Relaxed structures: Pa-3 RuTe2(100) on P-4m2 HgCdTe2(001) [zincblende (100)]

1 cell of RuTe2(100) on 2 of HgCdTe2(001), with [001] along [110]; the film is strained by +1.6% and +1.6% in the plane and −0.5% along its normal. The learned potential PET-MAD placed the film on the substrate, for up to three pairs of terminations. DFT then relaxed up to 6 Å on each side of the interface, with the rest of the substrate held and the rest of the film rigid, and the same atoms of each slab alone.

The interface (8 Cd, 8 Hg, 14 Ru and 44 Te atoms), relaxed in r2SCAN+rVV10:
74
Lattice="4.6089 4.6089 0 -4.6089 4.6089 0 0 0 60.48" pbc="T T F"
Hg 0.001 0.001 7.334
Te 0.002 6.585 7.442
Te -0.002 2.632 7.453
Cd -2.3 6.905 9.143
Cd 2.303 6.905 9.146
Te -2.317 4.601 10.777
Te 2.315 4.601 10.778
Hg 0 0 12.425
Hg 0 4.609 12.425
Te 0 2.304 14.071
Te 0 6.913 14.071
Cd -2.305 2.304 15.702
Cd 2.305 2.304 15.702
Te -2.304 4.609 17.334
Te 2.304 4.609 17.334
Hg 0 0 18.98
Hg 0 4.609 18.98
Te 0 2.304 20.626
Te 0 6.913 20.626
Cd -2.305 2.304 22.257
Cd 2.305 2.304 22.257
Te -2.304 4.609 23.889
Te 2.304 4.609 23.889
Hg 0 0 25.535
Hg 0 4.609 25.535
Te 0.044 2.309 27.162
Te -0.241 6.904 27.197
Cd 2.204 6.907 28.5
Cd 2.02 2.182 29.191
Te 2.842 4.701 30.244
Te -2.096 4.305 30.543
Hg 0.334 5.489 30.822
Te 0.827 2.037 32.408
Te -0.322 7.76 32.559
Ru 1.96 4.238 33.233
Ru -2.74 4.32 33.231
Te -1.548 2.01 33.941
Te -0.363 5.376 34.054
Te 1.94 3.147 35.595
Te -3.829 4.334 35.618
Ru -0.363 2.024 36.39
Ru -0.358 6.622 36.417
Te -1.489 4.32 37.215
Te 1.947 5.501 37.199
Te 0.802 2.019 38.79
Te -0.367 7.801 38.794
Ru -2.669 4.328 39.592
Ru 1.938 4.322 39.592
Te -1.536 2.019 40.392
Te -0.361 5.46 40.393
Te 1.942 3.153 41.983
Te -3.836 4.324 41.984
Ru -0.364 2.019 42.782
Ru -0.362 6.63 42.784
Te -1.496 4.324 43.584
Te 1.938 5.492 43.583
Te 0.802 2.019 45.171
Te -0.367 7.801 45.176
Ru -2.669 4.328 45.973
Ru 1.938 4.322 45.974
Te -1.536 2.019 46.774
Te -0.361 5.46 46.775
Te 1.942 3.153 48.364
Te -3.836 4.324 48.366
Ru -0.365 2.022 49.16
Ru -0.359 6.624 49.162
Te -1.464 4.327 49.928
Te 1.946 5.527 49.926
Te 0.835 2.037 51.641
Te -0.342 7.828 51.644
Ru -2.556 4.319 52.199
Ru 1.939 4.431 52.197
Te -1.605 2.028 53.124
Te -0.352 5.386 53.122

The strained slab of Pa-3 RuTe2(100) alone (14 Ru and 28 Te atoms), relaxed in r2SCAN+rVV10:
42
Lattice="4.6089 4.6089 0 -4.6089 4.6089 0 0 0 34.56" pbc="T T F"
Te 0.938 2.026 6.957
Te -0.324 7.896 6.957
Ru 1.977 4.236 7.86
Ru -2.723 4.328 7.86
Te -1.528 2.008 8.444
Te -0.342 5.431 8.444
Te 1.958 3.122 10.118
Te -3.837 4.308 10.119
Ru -0.344 2.005 10.887
Ru -0.345 6.616 10.888
Te -1.474 4.305 11.697
Te 1.954 5.484 11.697
Te 0.819 1.999 13.285
Te -0.35 7.78 13.29
Ru -2.652 4.307 14.087
Ru 1.955 4.302 14.088
Te -1.519 1.999 14.887
Te -0.344 5.439 14.889
Te 1.959 3.132 16.478
Te -3.819 4.303 16.48
Ru -0.347 1.999 17.277
Ru -0.345 6.609 17.28
Te -1.48 4.304 18.079
Te 1.954 5.472 18.078
Te 0.819 1.999 19.667
Te -0.35 7.78 19.671
Ru -2.652 4.307 20.469
Ru 1.955 4.302 20.469
Te -1.519 1.999 21.269
Te -0.344 5.439 21.27
Te 1.959 3.132 22.86
Te -3.819 4.303 22.861
Ru -0.349 2.001 23.655
Ru -0.342 6.603 23.657
Te -1.447 4.306 24.423
Te 1.963 5.507 24.422
Te 0.852 2.016 26.137
Te -0.325 7.807 26.139
Ru -2.539 4.298 26.695
Ru 1.955 4.41 26.692
Te -1.589 2.007 27.619
Te -0.335 5.365 27.617
